Relaxed structures from a DFT study of N on O's site in amorphous In-Ga-Zn oxide (In:Ga:Zn = 5:1:3)

They can include metastable forms and reference structures, such as a clean host or a free molecule. Learned potentials proposed many of the starting structures, and made any amorphous part.

A periodic cell (Ga8In40NO95Zn24, charge +1), relaxed in r2SCAN:
168
Lattice="13.0195 0 0 0 13.0195 0 0 0 13.0195" pbc="T T T"
O 5.501 0.52 0.141
In 2.778 8.929 0.124
O 10.837 10.489 0.097
In 1.234 1.115 0.195
In 12.933 6.376 0.177
O 0.613 8.548 0.199
O 9.55 2.326 0.531
O 11.14 7.307 0.517
O 12.145 0.569 0.576
In 8.968 7.324 0.602
In 7.907 3.719 0.745
O 4.037 5.076 0.705
O 6.927 7.948 0.72
In 3.853 12.342 0.667
In 11.607 2.799 0.755
In 2.093 4.223 0.993
Ga 6.196 9.599 0.952
O 2.614 10.734 1.035
In 5.119 6.857 1.092
O 5.924 3.099 1.169
Zn 9.05 0.653 1.448
O 0.594 2.736 1.423
In 11.862 9.137 1.416
Zn 9.335 10.792 1.491
O 4.595 8.892 1.738
O 7.338 10.908 1.672
O 2.205 0.344 1.943
Zn 5.71 1.228 2.002
N 0.916 5.864 2.003
O 9.667 8.968 2.049
Zn 12.015 12.768 2.331
O 1.84 6.987 2.369
O 11.107 3.91 2.467
O 12.746 10.921 2.545
Zn 1.59 11.496 2.481
O 10.084 12.372 2.52
O 7.558 0.692 2.692
In 4.739 4.077 2.663
O 8.89 6.304 2.677
O 2.82 3.339 2.764
O 7.981 3.909 2.801
O 4.804 12.539 2.781
O 5.592 5.941 2.85
Ga 1.588 1.988 3.255
Ga 9.674 4.541 3.423
In 12.646 4.959 3.486
O 12.062 8.408 3.458
In 6.626 11.777 3.496
O 0.095 0.798 3.561
O 5.466 2.309 3.635
Zn 7.272 5.814 3.635
In 3.943 9.295 3.64
In 10.05 7.724 3.708
Zn 0.951 7.77 3.85
In 7.565 2.24 4.106
O 2.609 10.851 4.113
Zn 3.47 12.641 4.268
O 0.653 3.35 4.361
O 10.849 5.773 4.37
O 5.681 10.165 4.413
Zn 9.619 12.294 4.379
In 12.369 10.288 4.545
O 2.773 1.345 4.828
O 9.206 3.379 4.917
O 4.126 4.466 4.962
O 0.779 6.205 5.048
O 4.258 7.732 5.037
In 2.112 4.583 5.136
O 7.813 12.439 5.125
O 10.444 10.732 5.235
Ga 12.8 0.621 5.322
O 0.869 9.074 5.409
O 10.892 0.603 5.533
In 4.632 2.447 5.521
O 6.935 5.61 5.539
O 9.127 7.978 5.541
Zn 4.976 6.009 5.84
O 0.176 11.867 5.766
O 6.708 2.429 5.994
Zn 10.366 2.384 6.099
In 5.344 9.08 6.214
Zn 10.793 5.762 6.286
Zn 0.467 7.503 6.524
In 1.892 10.656 6.458
O 3.308 12.276 6.563
O 0.432 1.629 6.721
In 7.799 4.014 6.736
O 11.462 3.955 6.689
Zn 7.952 6.918 6.7
Ga 7.356 12.111 6.89
In 10.192 8.879 7.021
In 10.895 12.022 6.976
O 1.549 4.316 7.141
In 2.367 0.983 7.204
O 11.629 7.253 7.24
O 3.587 9.635 7.298
O 6.306 10.639 7.262
O 3.892 2.337 7.426
Ga 0.03 3.346 7.353
O 9.167 5.467 7.407
O 6.415 7.789 7.432
O 11.664 10.122 7.537
O 9.223 2.536 7.684
O 6.326 0.299 7.808
O 4.496 5.479 7.777
O 8.954 11.846 7.825
Zn 4.54 11.423 7.853
Zn 7.622 1.669 8.349
O 1.287 7.601 8.264
O 12.007 12.721 8.537
O 8.88 8.533 8.603
O 6.829 3.532 8.685
In 10.356 4.076 8.719
In 2.141 5.604 8.673
Zn 7.047 9.404 8.71
O 1.465 10.651 8.667
In 4.717 3.592 8.915
O 12.264 3.077 9.03
In 5.408 6.879 9.126
In 2.849 8.857 9.19
O 1.762 0.691 9.256
In 12.279 7.178 9.293
In 12.386 10.81 9.323
O 5.115 8.925 9.586
Zn 5.717 0.253 9.694
O 0.268 5.474 9.673
Ga 8.671 11.832 9.718
In 12.582 1.182 9.8
O 4.369 11.801 9.766
O 2.83 3.982 9.915
O 10.432 6.135 9.938
O 7.323 6.383 9.866
O 3.368 6.841 9.865
O 7.884 0.512 10.028
Ga 8.925 7.293 9.979
O 7.281 10.738 10.132
O 4.758 1.825 10.312
In 2.255 11.815 10.342
O 12.084 8.93 10.424
O 10.27 11.204 10.418
O 9.391 3.633 10.513
In 7.383 4.447 10.592
In 2.645 2.001 10.697
Zn 5.437 10.386 10.789
Zn 0.263 4.119 11.023
O 5.278 4.589 10.962
O 10.92 1.042 11.067
O 2.368 9.733 11.118
O 0.075 11.599 11.194
O 0.602 2.178 11.387
Zn 10.315 9.5 11.396
In 8.991 1.64 11.452
In 3.502 5.585 11.608
O 9.071 8.132 11.609
Zn 10.234 5.067 11.674
Zn 0.424 9.683 11.677
O 7.268 2.786 11.916
O 2.621 0.015 12.011
In 11.168 12.311 12.125
O 1.486 5.303 12.219
In 5.158 2.602 12.3
O 11.871 4.483 12.467
O 4.017 7.488 12.463
O 3.055 2.649 12.705
O 8.559 5.387 12.685
O 5.511 10.785 12.694
O 8.779 12.754 12.735
Zn 6.948 12.213 12.882

A periodic cell (Ga8In40NO95Zn24, charge +1), relaxed in HSE06:
168
Lattice="13.0195 0 0 0 13.0195 0 0 0 13.0195" pbc="T T T"
In 2.781 8.937 0.091
O 10.844 10.495 0.101
O 5.475 0.518 0.152
In 1.225 1.131 0.189
In 12.943 6.373 0.213
O 0.624 8.55 0.203
O 9.553 2.337 0.526
O 11.16 7.316 0.532
O 12.148 0.569 0.568
In 8.982 7.32 0.609
In 7.905 3.718 0.725
O 4.023 5.1 0.708
O 6.941 7.938 0.729
In 3.825 12.373 0.673
In 11.598 2.811 0.765
In 2.088 4.216 0.986
Ga 6.218 9.595 0.953
O 2.662 10.719 1.019
O 5.929 3.107 1.139
In 5.124 6.869 1.093
O 0.576 2.753 1.371
In 11.862 9.143 1.413
Zn 9.048 0.661 1.457
Zn 9.348 10.797 1.516
O 4.626 8.887 1.747
O 7.343 10.902 1.698
O 2.188 0.308 1.91
Zn 5.705 1.24 2.008
N 0.923 5.848 2.021
O 9.677 8.963 2.052
Zn 12.042 12.786 2.333
O 1.8 6.966 2.404
O 11.124 3.886 2.496
O 12.755 10.927 2.547
Zn 1.61 11.454 2.459
O 10.098 12.39 2.524
O 2.878 3.213 2.635
In 4.726 4.083 2.616
O 7.559 0.716 2.712
O 8.911 6.313 2.695
O 8.002 3.927 2.772
O 5.588 5.927 2.831
O 4.816 12.55 2.798
Ga 1.647 1.975 3.291
Ga 9.689 4.553 3.417
In 12.665 4.933 3.485
O 12.055 8.438 3.455
In 6.626 11.783 3.499
O 0.118 0.832 3.577
O 5.471 2.361 3.616
Zn 7.27 5.807 3.607
In 3.987 9.296 3.636
In 10.067 7.727 3.709
Zn 0.902 7.758 3.876
In 7.55 2.292 4.08
O 2.626 10.815 4.093
O 0.749 3.389 4.345
Zn 3.483 12.6 4.289
O 10.879 5.775 4.359
O 5.686 10.181 4.434
Zn 9.627 12.306 4.383
In 12.374 10.309 4.542
O 2.812 1.327 4.816
O 9.194 3.393 4.899
O 4.072 4.481 4.937
O 4.279 7.747 5.033
O 0.749 6.22 5.091
O 7.814 12.403 5.123
In 2.092 4.649 5.238
O 10.473 10.764 5.235
Ga 12.811 0.615 5.331
O 0.844 9.092 5.436
In 4.619 2.479 5.488
O 6.942 5.607 5.522
O 10.912 0.61 5.554
O 9.176 7.981 5.55
Zn 4.985 6.001 5.814
O 0.199 11.869 5.758
O 6.687 2.461 5.959
Zn 10.35 2.395 6.08
In 5.335 9.085 6.222
Zn 10.803 5.754 6.28
In 1.877 10.651 6.479
Zn 0.458 7.532 6.566
O 3.285 12.263 6.573
O 0.472 1.643 6.703
O 11.465 3.946 6.679
In 7.783 4.014 6.73
Zn 7.955 6.917 6.662
Ga 7.349 12.106 6.886
In 10.879 12.023 6.983
In 10.202 8.848 7.065
In 2.385 0.981 7.214
O 1.507 4.347 7.201
O 11.627 7.24 7.277
O 3.568 9.619 7.3
O 6.289 10.645 7.261
O 3.877 2.364 7.389
Ga 0.014 3.33 7.367
O 9.161 5.452 7.39
O 6.43 7.804 7.417
O 11.629 10.133 7.557
O 9.205 2.549 7.663
O 6.338 0.308 7.799
O 4.548 5.473 7.764
O 8.946 11.862 7.824
Zn 4.518 11.394 7.86
O 1.277 7.591 8.311
Zn 7.629 1.67 8.365
O 12.009 12.722 8.531
O 8.881 8.516 8.622
O 6.812 3.527 8.674
In 10.33 4.065 8.706
In 2.087 5.603 8.749
Zn 7.054 9.404 8.694
O 1.458 10.648 8.673
In 4.701 3.598 8.897
O 12.22 3.057 9.015
In 5.414 6.879 9.096
In 2.851 8.84 9.196
O 1.769 0.688 9.251
In 12.248 7.163 9.323
In 12.385 10.816 9.32
O 5.102 8.909 9.574
Zn 5.692 0.254 9.664
O 0.23 5.472 9.725
Ga 8.67 11.841 9.715
In 12.563 1.182 9.799
O 4.357 11.792 9.766
O 2.832 3.975 9.904
O 10.407 6.125 9.934
O 7.303 6.37 9.884
O 3.385 6.818 9.863
O 7.896 0.517 10.03
Ga 8.905 7.279 9.999
O 7.283 10.74 10.105
O 4.747 1.827 10.294
In 2.246 11.813 10.341
O 12.074 8.929 10.41
O 10.261 11.214 10.427
O 9.371 3.627 10.497
In 7.361 4.423 10.568
In 2.64 1.999 10.686
Zn 5.454 10.376 10.777
O 5.27 4.562 10.974
O 10.911 1.023 11.065
Zn 0.258 4.117 11.077
O 2.361 9.725 11.102
O 0.067 11.582 11.184
O 0.6 2.171 11.362
Zn 10.306 9.509 11.396
In 8.991 1.631 11.461
In 3.518 5.584 11.621
O 9.082 8.121 11.62
Zn 10.223 5.052 11.665
Zn 0.416 9.66 11.661
O 7.271 2.783 11.904
O 2.595 0.013 12.005
In 11.181 12.307 12.126
O 1.496 5.319 12.232
In 5.157 2.597 12.283
O 11.858 4.496 12.49
O 4.013 7.489 12.475
O 3.06 2.66 12.663
O 8.578 5.389 12.71
O 5.553 10.764 12.684
O 8.759 12.773 12.747
Zn 6.935 12.214 12.902

A periodic cell (Ga8In40NO95Zn24, net moment 1 μB), relaxed in r2SCAN:
168
Lattice="13.0195 0 0 0 13.0195 0 0 0 13.0195" pbc="T T T"
In 12.896 6.378 0.029
O 5.527 0.573 0.071
O 10.819 10.463 0.089
O 0.545 8.493 0.164
In 1.239 1.074 0.261
In 2.747 8.945 0.323
O 9.522 2.32 0.524
O 12.166 0.533 0.605
O 11.117 7.215 0.572
In 8.956 7.302 0.567
O 6.956 7.971 0.622
In 3.884 12.373 0.632
In 11.59 2.761 0.709
In 7.882 3.719 0.743
O 3.905 5.186 0.809
Ga 6.258 9.641 0.93
O 2.479 10.909 0.875
In 2.016 4.205 0.964
O 5.868 3.175 1.142
In 5.144 6.929 1.077
O 0.562 2.733 1.438
In 11.818 9.096 1.405
Zn 9.075 0.64 1.48
Zn 9.355 10.782 1.509
O 4.706 8.988 1.714
O 7.385 10.923 1.686
Zn 5.727 1.255 1.944
O 2.39 0.637 2.006
N 0.541 5.84 2.019
O 9.643 8.927 2.025
Zn 12.088 12.689 2.354
O 11.007 3.744 2.488
O 2.14 8.617 2.52
O 10.114 12.352 2.539
Zn 1.613 10.655 2.569
O 12.702 10.826 2.554
O 4.851 12.527 2.627
O 7.545 0.692 2.676
In 4.686 4.124 2.666
O 8.859 6.255 2.657
O 7.911 3.885 2.802
O 5.591 5.98 2.824
O 2.657 3.622 2.894
Ga 1.581 2.01 3.253
Zn 0.856 7.416 3.26
Ga 9.605 4.487 3.417
O 12.041 8.344 3.447
O 0.095 0.798 3.546
In 12.549 4.733 3.526
In 6.563 11.714 3.499
O 5.391 2.308 3.58
Zn 7.243 5.819 3.658
In 10.054 7.655 3.667
In 3.857 9.135 3.652
Zn 3.251 12.761 3.784
In 7.502 2.214 4.095
O 2.683 10.94 4.181
O 10.818 5.685 4.35
O 5.64 10.075 4.374
Zn 9.605 12.251 4.389
O 0.598 3.263 4.481
In 12.368 10.207 4.583
O 2.76 1.352 4.792
O 0.882 6.233 4.846
O 9.143 3.348 4.925
O 4.16 4.439 4.992
In 2.13 4.569 5.068
O 4.277 7.656 5.113
O 7.779 12.404 5.105
Ga 12.785 0.64 5.302
O 10.424 10.67 5.256
O 10.862 0.6 5.516
In 4.583 2.39 5.501
O 9.137 7.905 5.505
O 0.864 9.181 5.513
O 6.933 5.597 5.555
O 0.076 11.895 5.796
Zn 4.973 5.983 5.892
O 6.652 2.412 5.973
Zn 10.327 2.363 6.091
In 5.32 9.085 6.212
Zn 10.759 5.764 6.271
Zn 0.574 7.492 6.349
In 1.912 10.715 6.442
O 11.432 3.939 6.678
In 7.767 3.987 6.729
Zn 7.946 6.917 6.718
O 0.397 1.619 6.751
O 3.254 12.293 6.78
In 10.207 8.886 6.934
Ga 7.346 12.121 6.889
In 10.942 12.022 6.966
O 1.49 4.407 7.089
O 11.674 7.255 7.126
In 2.325 0.991 7.267
Ga 0.024 3.358 7.312
O 3.589 9.632 7.327
O 6.297 10.649 7.261
O 3.831 2.376 7.414
O 9.146 5.444 7.398
O 6.412 7.799 7.44
O 11.611 10.124 7.606
O 9.207 2.531 7.688
O 6.34 0.317 7.828
O 4.498 5.477 7.817
O 8.963 11.888 7.805
Zn 4.526 11.383 7.922
O 1.304 7.583 8.174
Zn 7.634 1.664 8.395
O 8.896 8.493 8.528
O 11.969 12.746 8.581
O 6.807 3.524 8.692
In 10.349 4.082 8.7
In 2.139 5.621 8.665
Zn 7.059 9.391 8.684
O 1.459 10.656 8.72
In 4.69 3.591 8.909
O 12.302 3.132 9.04
In 5.402 6.9 9.138
In 12.307 7.224 9.174
In 2.819 8.868 9.202
O 1.72 0.711 9.317
In 12.395 10.832 9.346
O 5.124 8.931 9.601
Zn 5.686 0.267 9.693
Ga 8.682 11.828 9.692
In 12.58 1.211 9.821
O 0.308 5.58 9.763
O 4.384 11.807 9.833
O 2.804 3.993 9.91
O 10.458 6.114 9.875
O 7.33 6.384 9.854
O 3.358 6.855 9.878
Ga 8.952 7.274 9.919
O 7.887 0.498 10.054
O 7.32 10.701 10.108
O 4.729 1.847 10.296
O 12.103 8.917 10.407
O 10.272 11.218 10.428
In 2.257 11.807 10.391
O 9.376 3.623 10.489
In 7.368 4.454 10.591
In 2.614 2.027 10.734
Zn 5.469 10.377 10.802
Zn 0.227 4.104 10.964
O 5.26 4.614 11.01
O 10.944 1.078 11.127
O 2.39 9.729 11.155
O 0.073 11.595 11.232
O 0.58 2.197 11.446
Zn 10.33 9.498 11.362
In 8.991 1.638 11.464
Zn 10.215 5.062 11.63
In 3.483 5.63 11.636
O 9.14 8.081 11.563
Zn 0.469 9.659 11.657
O 7.263 2.791 11.908
O 2.63 0.088 12.011
In 11.172 12.303 12.139
O 1.473 5.29 12.239
In 5.152 2.626 12.272
O 11.842 4.462 12.429
O 3.953 7.526 12.504
O 3.061 2.725 12.716
O 8.544 5.369 12.658
O 5.576 10.844 12.679
O 8.815 12.762 12.748
Zn 6.979 12.259 12.859

A periodic cell (Ga8In40NO95Zn24, net moment 1 μB), relaxed in HSE06:
168
Lattice="13.0195 0 0 0 13.0195 0 0 0 13.0195" pbc="T T T"
O 5.508 0.561 0.074
In 12.886 6.341 0.077
O 10.821 10.464 0.099
In 1.187 1.045 0.244
O 0.552 8.483 0.175
In 2.737 8.942 0.343
O 9.526 2.328 0.517
O 11.114 7.247 0.514
O 12.147 0.531 0.607
In 8.968 7.305 0.557
O 6.97 7.957 0.639
In 11.578 2.779 0.724
In 7.888 3.722 0.727
In 3.846 12.428 0.659
O 3.941 5.176 0.768
In 2.1 4.102 0.881
Ga 6.277 9.632 0.933
O 2.526 10.901 0.886
O 5.884 3.166 1.117
In 5.153 6.937 1.078
O 0.559 2.752 1.381
In 11.823 9.086 1.398
Zn 9.072 0.643 1.487
Zn 9.365 10.773 1.541
O 4.736 8.976 1.727
O 7.39 10.91 1.719
Zn 5.742 1.262 1.943
O 2.368 0.633 1.967
O 9.657 8.913 2.031
N 0.457 5.933 2.075
Zn 12.091 12.7 2.368
O 11.009 3.715 2.514
O 2.169 8.638 2.532
In 4.687 4.126 2.629
Zn 1.621 10.653 2.567
O 12.709 10.833 2.562
O 10.115 12.359 2.551
O 4.857 12.546 2.641
O 7.549 0.715 2.697
O 8.882 6.256 2.679
O 2.673 3.605 2.815
O 7.925 3.901 2.778
O 5.584 5.966 2.808
Ga 1.62 2.015 3.255
Zn 0.896 7.451 3.326
Ga 9.613 4.495 3.416
O 12.044 8.361 3.438
In 12.553 4.721 3.513
In 6.557 11.713 3.503
O 0.107 0.83 3.553
O 5.388 2.351 3.564
Zn 7.24 5.819 3.639
In 3.877 9.151 3.646
In 10.076 7.65 3.669
Zn 3.268 12.744 3.812
In 7.484 2.26 4.074
O 2.685 10.934 4.189
O 10.843 5.678 4.349
O 5.628 10.094 4.389
Zn 9.604 12.25 4.402
O 0.648 3.3 4.457
In 12.363 10.22 4.576
O 2.789 1.361 4.758
O 9.127 3.359 4.912
O 0.895 6.261 4.902
O 4.112 4.454 4.982
In 2.107 4.612 5.133
O 4.285 7.674 5.103
O 7.772 12.366 5.101
Ga 12.793 0.639 5.306
O 10.444 10.683 5.266
O 10.878 0.606 5.534
In 4.569 2.424 5.478
O 6.932 5.597 5.544
O 9.19 7.898 5.513
O 0.829 9.202 5.543
O 0.079 11.899 5.79
O 6.63 2.441 5.941
Zn 4.973 5.987 5.875
Zn 10.312 2.373 6.076
In 5.299 9.092 6.215
Zn 10.765 5.762 6.273
Zn 0.572 7.514 6.396
In 1.895 10.721 6.451
O 0.432 1.635 6.732
O 11.433 3.932 6.686
In 7.753 3.988 6.722
Zn 7.949 6.922 6.693
O 3.222 12.297 6.787
Ga 7.341 12.111 6.886
In 10.224 8.868 6.963
In 10.941 12.025 6.973
O 1.465 4.418 7.133
O 11.674 7.247 7.17
In 2.334 0.997 7.297
Ga 0.014 3.349 7.334
O 3.566 9.627 7.328
O 6.276 10.654 7.251
O 3.824 2.386 7.39
O 9.138 5.43 7.386
O 6.407 7.805 7.416
O 11.581 10.14 7.632
O 9.19 2.543 7.669
O 6.354 0.319 7.821
O 4.513 5.473 7.814
O 8.962 11.9 7.796
Zn 4.5 11.368 7.918
O 1.303 7.573 8.221
Zn 7.64 1.663 8.405
O 8.884 8.47 8.515
O 11.974 12.747 8.583
O 6.789 3.521 8.676
In 10.327 4.072 8.686
In 2.116 5.614 8.712
Zn 7.057 9.394 8.661
O 1.45 10.656 8.729
In 4.675 3.593 8.899
O 12.275 3.12 9.043
In 5.406 6.899 9.108
In 12.295 7.206 9.207
In 2.819 8.858 9.209
O 1.717 0.705 9.322
In 12.395 10.837 9.351
O 5.112 8.914 9.587
Zn 5.664 0.256 9.661
Ga 8.685 11.835 9.682
In 12.57 1.21 9.825
O 0.306 5.586 9.815
O 4.367 11.795 9.829
O 2.8 3.974 9.906
O 10.442 6.11 9.867
O 7.316 6.37 9.853
O 3.374 6.838 9.881
Ga 8.935 7.266 9.918
O 7.914 0.507 10.052
O 7.312 10.717 10.067
O 4.726 1.84 10.279
O 12.097 8.915 10.395
O 10.261 11.219 10.437
In 2.248 11.789 10.398
O 9.363 3.622 10.471
In 7.354 4.436 10.559
In 2.621 2.007 10.727
Zn 5.48 10.365 10.788
Zn 0.221 4.096 10.995
O 5.256 4.593 10.999
O 10.946 1.058 11.129
O 2.382 9.717 11.146
O 0.058 11.575 11.236
O 0.592 2.187 11.434
Zn 10.333 9.491 11.369
In 9.002 1.633 11.468
O 9.119 8.086 11.55
Zn 10.204 5.059 11.616
In 3.507 5.649 11.641
Zn 0.466 9.626 11.647
O 7.279 2.796 11.893
O 2.59 0.072 12.012
In 11.164 12.29 12.139
In 5.183 2.612 12.245
O 1.493 5.285 12.286
O 11.829 4.458 12.434
O 3.939 7.532 12.533
O 3.111 2.679 12.679
O 8.56 5.372 12.677
O 5.629 10.812 12.664
O 8.803 12.779 12.756
Zn 6.971 12.25 12.865

A periodic cell (Ga8In40NO95Zn24, charge -1), relaxed in r2SCAN:
168
Lattice="13.0195 0 0 0 13.0195 0 0 0 13.0195" pbc="T T T"
O 5.516 0.571 0.076
O 10.814 10.476 0.099
In 12.847 6.331 0.184
O 0.538 8.504 0.191
In 1.279 1.147 0.26
O 11.061 7.296 0.443
In 2.722 8.933 0.35
O 9.515 2.312 0.513
In 8.94 7.318 0.548
O 12.185 0.546 0.596
O 6.944 7.968 0.62
In 3.869 12.385 0.643
In 11.595 2.746 0.706
In 7.891 3.717 0.748
O 3.968 5.15 0.781
Ga 6.255 9.64 0.937
O 2.487 10.909 0.877
In 2.005 4.328 1.059
In 5.138 6.921 1.078
O 5.889 3.146 1.156
In 11.817 9.095 1.404
Zn 9.074 0.639 1.479
O 0.571 2.753 1.453
Zn 9.356 10.784 1.52
O 4.715 8.983 1.728
O 7.385 10.919 1.697
O 2.399 0.626 2.008
Zn 5.735 1.242 1.953
N 0.673 5.792 2.015
O 9.637 8.934 2.04
Zn 12.1 12.694 2.338
O 10.973 3.688 2.489
O 2.149 8.661 2.537
O 10.121 12.359 2.538
O 8.863 6.251 2.644
Zn 1.615 10.675 2.574
O 12.702 10.834 2.555
O 4.855 12.522 2.639
O 7.553 0.684 2.688
In 4.716 4.107 2.67
O 7.906 3.882 2.811
O 5.597 5.975 2.83
O 2.72 3.553 2.911
Ga 1.576 2.019 3.246
Zn 0.948 7.337 3.212
Ga 9.606 4.472 3.424
In 12.553 4.751 3.407
O 12.059 8.325 3.429
O 0.109 0.785 3.542
In 6.571 11.715 3.509
O 5.405 2.289 3.598
Zn 7.254 5.827 3.661
In 10.07 7.642 3.66
In 3.86 9.157 3.661
Zn 3.255 12.775 3.796
In 7.506 2.206 4.11
O 2.681 10.958 4.197
O 10.826 5.67 4.331
O 0.579 3.279 4.436
O 5.644 10.084 4.39
Zn 9.618 12.251 4.391
In 12.377 10.186 4.569
O 2.757 1.348 4.824
O 9.139 3.343 4.935
O 0.91 6.262 4.881
O 4.157 4.447 4.999
In 2.113 4.575 5.023
O 4.281 7.663 5.112
O 7.789 12.401 5.114
Ga 12.784 0.64 5.294
O 10.433 10.664 5.253
O 10.86 0.601 5.513
In 4.578 2.406 5.509
O 9.142 7.896 5.495
O 6.939 5.606 5.559
O 0.857 9.201 5.551
O 0.061 11.896 5.798
Zn 4.974 5.986 5.89
O 6.652 2.42 5.987
Zn 10.339 2.367 6.096
In 5.314 9.084 6.224
Zn 10.783 5.761 6.252
Zn 0.587 7.495 6.356
In 1.903 10.729 6.464
O 0.393 1.62 6.737
O 11.436 3.943 6.672
In 7.775 3.995 6.733
Zn 7.955 6.925 6.733
O 3.25 12.294 6.803
In 10.217 8.878 6.921
Ga 7.354 12.115 6.899
In 10.96 12.018 6.962
O 1.525 4.361 7.07
O 11.676 7.254 7.132
In 2.325 1.007 7.254
Ga 0.027 3.363 7.309
O 3.588 9.634 7.343
O 6.298 10.649 7.266
O 3.86 2.355 7.434
O 9.163 5.446 7.393
O 6.4 7.791 7.444
O 11.602 10.121 7.619
O 9.209 2.532 7.688
O 6.345 0.311 7.834
O 4.495 5.475 7.816
O 8.974 11.889 7.807
Zn 4.528 11.385 7.934
O 1.303 7.584 8.191
Zn 7.635 1.666 8.391
O 8.881 8.478 8.495
In 2.145 5.608 8.637
O 11.97 12.737 8.59
O 6.814 3.526 8.696
In 10.357 4.083 8.701
Zn 7.054 9.386 8.687
O 1.452 10.658 8.728
In 4.698 3.592 8.917
O 12.273 3.095 9.009
In 5.394 6.89 9.149
In 12.312 7.206 9.184
In 2.814 8.863 9.214
O 1.722 0.715 9.312
In 12.386 10.823 9.358
O 5.129 8.923 9.614
Zn 5.687 0.271 9.699
O 0.272 5.499 9.654
Ga 8.691 11.826 9.696
In 12.58 1.211 9.823
O 7.33 6.376 9.837
O 4.385 11.808 9.844
O 2.808 3.994 9.904
O 10.449 6.128 9.887
O 3.35 6.847 9.877
Ga 8.942 7.284 9.91
O 7.893 0.498 10.052
O 7.314 10.711 10.095
O 4.735 1.851 10.309
O 12.1 8.906 10.41
O 10.274 11.207 10.439
In 2.249 11.809 10.398
O 9.374 3.626 10.488
In 7.368 4.457 10.6
In 2.614 2.035 10.728
Zn 5.471 10.376 10.807
Zn 0.251 4.144 11.005
O 5.256 4.628 10.996
O 10.938 1.069 11.125
O 2.385 9.728 11.158
O 0.073 11.58 11.238
O 0.576 2.213 11.434
Zn 10.341 9.478 11.388
In 8.986 1.641 11.463
O 9.066 8.126 11.535
Zn 10.211 5.074 11.631
In 3.456 5.617 11.64
Zn 0.466 9.635 11.666
O 7.251 2.793 11.91
O 2.628 0.097 12.009
In 11.184 12.303 12.142
O 1.445 5.317 12.222
In 5.132 2.641 12.29
O 11.818 4.445 12.436
O 3.924 7.519 12.521
O 8.526 5.371 12.649
O 3.039 2.747 12.719
O 5.584 10.84 12.681
O 8.803 12.763 12.749
Zn 6.971 12.261 12.86
